Relaxed crystal structures

ZrCo4Sn (F-43m), relaxed in r2SCAN:
{"group": "F-43m", "cell": {"a": 6.939}, "sites": [["Zr", "4a", 0, 0, 0], ["Sn", "4c", 0.25, 0.25, 0.25], ["Co", "16e", 0.6265, 0.6265, 0.6265]]}

PaCo4In (F-43m), relaxed in r2SCAN:
{"group": "F-43m", "cell": {"a": 7.06}, "sites": [["Pa", "4a", 0, 0, 0], ["In", "4c", 0.25, 0.25, 0.25], ["Co", "16e", 0.6277, 0.6277, 0.6277]]}

NbCo4In (F-43m), relaxed in r2SCAN:
{"group": "F-43m", "cell": {"a": 6.834}, "sites": [["Nb", "4a", 0, 0, 0], ["In", "4c", 0.25, 0.25, 0.25], ["Co", "16e", 0.6258, 0.6258, 0.6258]]}

ThCo4Pb (I-4m2), relaxed in r2SCAN:
{"group": "I-4m2", "cell": {"a": 5.004, "c": 7.88}, "sites": [["Th", "2a", 0, 0, 0], ["Co", "8i", 0.2569, 0, 0.3699], ["Pb", "2c", 0, 0.5, 0.25]]}

ScCo4Bi (F-43m), relaxed in r2SCAN:
{"group": "F-43m", "cell": {"a": 7.03}, "sites": [["Sc", "4a", 0, 0, 0], ["Bi", "4c", 0.25, 0.25, 0.25], ["Co", "16e", 0.6281, 0.6281, 0.6281]]}
